Relaxed structures: P4/nmm ZrSiSe(001) on R3m Sb2TeSe2(0001)

8 cells of ZrSiSe(001) on 7 of Sb2TeSe2(0001), with [010] along [10-10]; the film is strained by −0.3% and −1.3% in the plane and +1.2% along its normal. The learned potential PET-MAD placed the film on the substrate, for up to three pairs of terminations. DFT then relaxed up to 6 Å on each side of the interface, with the rest of the substrate held and the rest of the film rigid, and the same atoms of each slab alone.

The interface (42 Sb, 74 Se, 32 Si, 21 Te and 32 Zr atoms), relaxed in r2SCAN+rVV10:
201
Lattice="0 7.1247 0 -14.3972 -3.5624 0 0 0 60.48" pbc="T T F"
Se -14.392 -1.188 7.619
Se -10.279 -1.188 7.619
Se -6.165 -1.188 7.619
Se -12.335 2.375 7.619
Se -8.222 2.375 7.619
Se -4.108 2.375 7.619
Se -2.052 5.937 7.619
Sb -12.338 0 9.115
Sb -8.225 0 9.115
Sb -4.111 0 9.115
Sb -14.395 3.562 9.115
Sb -10.281 3.562 9.115
Sb -6.168 3.562 9.115
Sb -2.054 3.562 9.115
Se -12.335 -2.372 10.945
Se -14.392 1.19 10.945
Se -10.278 1.19 10.945
Se -6.165 1.19 10.945
Se -2.051 1.19 10.945
Se -8.221 4.752 10.945
Se -4.108 4.752 10.945
Sb -10.284 -1.187 12.794
Sb -6.17 -1.187 12.794
Sb -12.34 2.375 12.794
Sb -8.227 2.375 12.794
Sb -4.114 2.375 12.794
Sb 0 2.375 12.794
Sb -2.057 5.937 12.794
Te -12.34 0 14.564
Te -8.227 0 14.564
Te -4.114 0 14.564
Te 0 0 14.564
Te -10.284 3.562 14.564
Te -6.17 3.562 14.564
Te -2.057 3.562 14.564
Se -12.34 -2.375 17.552
Se -10.284 1.188 17.552
Se -6.17 1.188 17.552
Se -2.057 1.187 17.552
Se -8.227 4.75 17.552
Se -4.114 4.75 17.552
Se 0 4.75 17.552
Sb -10.284 -1.187 19.058
Sb -6.17 -1.187 19.058
Sb -12.34 2.375 19.058
Sb -8.227 2.375 19.058
Sb -4.114 2.375 19.058
Sb 0 2.375 19.058
Sb -2.057 5.937 19.058
Se -12.34 0 20.865
Se -8.227 0 20.865
Se -4.114 0 20.865
Se 0 0 20.865
Se -10.284 3.562 20.865
Se -6.17 3.562 20.865
Se -2.057 3.562 20.865
Sb -12.34 -2.375 22.713
Sb -10.284 1.188 22.713
Sb -6.17 1.188 22.713
Sb -2.057 1.187 22.713
Sb -8.227 4.75 22.713
Sb -4.114 4.75 22.713
Sb 0 4.75 22.713
Te -10.284 -1.187 24.482
Te -6.17 -1.187 24.482
Te -12.34 2.375 24.482
Te -8.227 2.375 24.482
Te -4.114 2.375 24.482
Te 0 2.375 24.482
Te -2.057 5.937 24.482
Se -12.34 0 27.471
Se -8.227 0 27.471
Se -4.114 0 27.471
Se 0 0 27.471
Se -10.284 3.562 27.471
Se -6.17 3.562 27.471
Se -2.057 3.562 27.471
Sb -12.34 -2.375 28.977
Sb -10.284 1.188 28.977
Sb -6.17 1.188 28.977
Sb -2.057 1.187 28.977
Sb -8.227 4.75 28.977
Sb -4.114 4.75 28.977
Sb 0 4.75 28.977
Se -14.389 -1.188 30.799
Se -10.276 -1.197 30.796
Se -6.171 -1.203 30.795
Se -12.35 2.373 30.8
Se -8.233 2.38 30.803
Se -4.112 2.38 30.804
Se -2.065 5.926 30.796
Sb -12.342 -0.017 32.645
Sb -10.286 3.545 32.635
Sb -6.174 3.544 32.626
Sb -2.057 3.545 32.631
Sb -0.001 7.111 32.648
Sb -8.229 -0.012 32.657
Sb -4.117 -0.014 32.658
Te -12.361 -2.389 34.406
Te -14.378 1.174 34.401
Te -10.271 1.172 34.42
Te -6.171 1.173 34.427
Te -2.075 1.173 34.419
Te -8.24 4.736 34.392
Te -4.108 4.733 34.39
Se -11.528 -0.608 37.654
Se -7.929 -0.606 37.656
Se -4.331 -0.606 37.656
Se -11.53 2.952 37.653
Se -7.93 2.95 37.653
Se -4.33 2.95 37.653
Se -0.73 2.952 37.654
Se -0.732 6.517 37.654
Zr -13.331 -2.39 38.793
Zr -9.731 -2.39 38.793
Zr -13.326 1.172 38.793
Zr -9.727 1.172 38.792
Zr -6.13 1.172 38.792
Zr -2.532 1.172 38.792
Zr -6.13 4.734 38.794
Zr -2.53 4.734 38.794
Si -11.53 -2.39 40.94
Si -11.528 1.172 40.939
Si -7.93 1.172 40.939
Si -4.331 1.172 40.94
Si -0.732 1.172 40.94
Si -7.93 4.735 40.94
Si -4.331 4.734 40.94
Si -0.731 4.734 40.94
Si -13.329 -0.609 40.95
Si -9.729 -0.609 40.95
Si -6.13 -0.609 40.95
Si -2.531 -0.609 40.951
Si -13.329 2.953 40.95
Si -9.729 2.954 40.95
Si -6.13 2.954 40.951
Si -2.531 2.953 40.951
Zr -11.529 -0.609 43.114
Zr -7.93 -0.609 43.114
Zr -4.33 -0.609 43.114
Zr -11.529 2.953 43.114
Zr -7.93 2.953 43.114
Zr -4.33 2.953 43.114
Zr -0.731 2.953 43.114
Zr -0.731 6.516 43.114
Se -13.329 -2.39 44.166
Se -9.729 -2.39 44.166
Se -13.329 1.172 44.166
Se -9.729 1.172 44.166
Se -6.13 1.172 44.166
Se -2.531 1.172 44.166
Se -6.13 4.735 44.166
Se -2.531 4.735 44.166
Se -11.529 -0.609 46.382
Se -7.93 -0.609 46.382
Se -4.33 -0.609 46.382
Se -11.529 2.954 46.382
Se -7.93 2.954 46.382
Se -4.33 2.954 46.382
Se -0.731 2.954 46.382
Se -0.731 6.516 46.382
Zr -13.328 -2.39 47.435
Zr -9.729 -2.39 47.435
Zr -13.328 1.172 47.435
Zr -9.729 1.172 47.435
Zr -6.13 1.172 47.435
Zr -2.53 1.172 47.435
Zr -6.13 4.735 47.435
Zr -2.53 4.735 47.435
Si -11.532 -2.389 49.589
Si -13.333 -0.609 49.594
Si -9.733 -0.609 49.594
Si -6.134 -0.609 49.594
Si -2.535 -0.609 49.594
Si -11.532 1.173 49.589
Si -7.932 1.173 49.589
Si -4.333 1.173 49.589
Si -0.734 1.173 49.589
Si -13.333 2.953 49.594
Si -9.733 2.953 49.594
Si -6.134 2.953 49.594
Si -2.535 2.953 49.594
Si -7.932 4.736 49.589
Si -4.333 4.736 49.589
Si -0.734 4.736 49.589
Zr -11.532 -0.607 51.74
Zr -7.933 -0.607 51.74
Zr -4.333 -0.607 51.74
Zr -11.532 2.956 51.74
Zr -7.933 2.956 51.74
Zr -4.333 2.956 51.74
Zr -0.734 2.956 51.74
Zr -0.734 6.518 51.74
Se -13.332 -2.387 52.886
Se -9.733 -2.387 52.886
Se -13.332 1.175 52.886
Se -9.733 1.175 52.886
Se -6.133 1.175 52.886
Se -2.534 1.175 52.886
Se -6.133 4.738 52.886
Se -2.534 4.738 52.886

The strained slab of P4/nmm ZrSiSe(001) alone (32 Se, 32 Si and 32 Zr atoms), relaxed in r2SCAN+rVV10:
96
Lattice="0 7.1247 0 -14.3972 -3.5624 0 0 0 28.8" pbc="T T F"
Se -11.528 -0.606 6.781
Se -7.928 -0.606 6.781
Se -4.329 -0.606 6.781
Se -11.528 2.956 6.782
Se -7.928 2.957 6.781
Se -4.329 2.956 6.781
Se -0.73 2.956 6.781
Se -0.73 6.519 6.782
Zr -13.327 -2.387 7.919
Zr -9.728 -2.387 7.919
Zr -13.327 1.175 7.919
Zr -9.728 1.175 7.918
Zr -6.129 1.175 7.919
Zr -2.529 1.175 7.918
Zr -6.129 4.737 7.919
Zr -2.529 4.737 7.919
Si -11.527 -2.388 10.069
Si -13.327 -0.607 10.081
Si -9.728 -0.606 10.081
Si -6.129 -0.606 10.081
Si -2.53 -0.606 10.081
Si -11.527 1.174 10.069
Si -7.929 1.174 10.069
Si -4.329 1.174 10.069
Si -0.73 1.174 10.069
Si -13.327 2.956 10.081
Si -9.728 2.956 10.081
Si -6.129 2.956 10.081
Si -2.53 2.955 10.081
Si -7.929 4.737 10.069
Si -4.329 4.737 10.069
Si -0.73 4.737 10.069
Zr -11.527 -0.607 12.243
Zr -7.928 -0.607 12.243
Zr -4.329 -0.607 12.243
Zr -11.527 2.955 12.243
Zr -7.928 2.955 12.243
Zr -4.329 2.955 12.243
Zr -0.73 2.955 12.243
Zr -0.73 6.517 12.243
Se -13.327 -2.388 13.296
Se -9.728 -2.388 13.296
Se -13.327 1.174 13.296
Se -9.728 1.174 13.296
Se -6.129 1.174 13.296
Se -2.529 1.174 13.296
Se -6.129 4.736 13.296
Se -2.529 4.736 13.296
Se -11.527 -0.607 15.511
Se -7.928 -0.607 15.511
Se -4.329 -0.607 15.511
Se -11.527 2.955 15.511
Se -7.928 2.955 15.511
Se -4.329 2.955 15.511
Se -0.729 2.955 15.511
Se -0.729 6.518 15.511
Zr -13.327 -2.388 16.564
Zr -9.727 -2.388 16.564
Zr -13.327 1.174 16.564
Zr -9.727 1.174 16.564
Zr -6.128 1.174 16.564
Zr -2.529 1.174 16.564
Zr -6.128 4.736 16.564
Zr -2.529 4.736 16.564
Si -11.53 -2.387 18.719
Si -13.331 -0.608 18.723
Si -9.732 -0.608 18.723
Si -6.132 -0.608 18.723
Si -2.533 -0.608 18.723
Si -11.53 1.175 18.719
Si -7.931 1.175 18.719
Si -4.332 1.175 18.719
Si -0.732 1.175 18.719
Si -13.331 2.955 18.723
Si -9.732 2.955 18.723
Si -6.132 2.955 18.723
Si -2.533 2.955 18.723
Si -7.931 4.737 18.719
Si -4.332 4.737 18.719
Si -0.732 4.737 18.719
Zr -11.53 -0.605 20.869
Zr -7.931 -0.605 20.869
Zr -4.332 -0.605 20.869
Zr -11.53 2.957 20.869
Zr -7.931 2.957 20.869
Zr -4.332 2.957 20.869
Zr -0.733 2.957 20.869
Zr -0.733 6.52 20.869
Se -13.33 -2.386 22.015
Se -9.731 -2.386 22.015
Se -13.33 1.177 22.015
Se -9.731 1.177 22.015
Se -6.132 1.177 22.015
Se -2.533 1.177 22.015
Se -6.132 4.739 22.015
Se -2.533 4.739 22.015
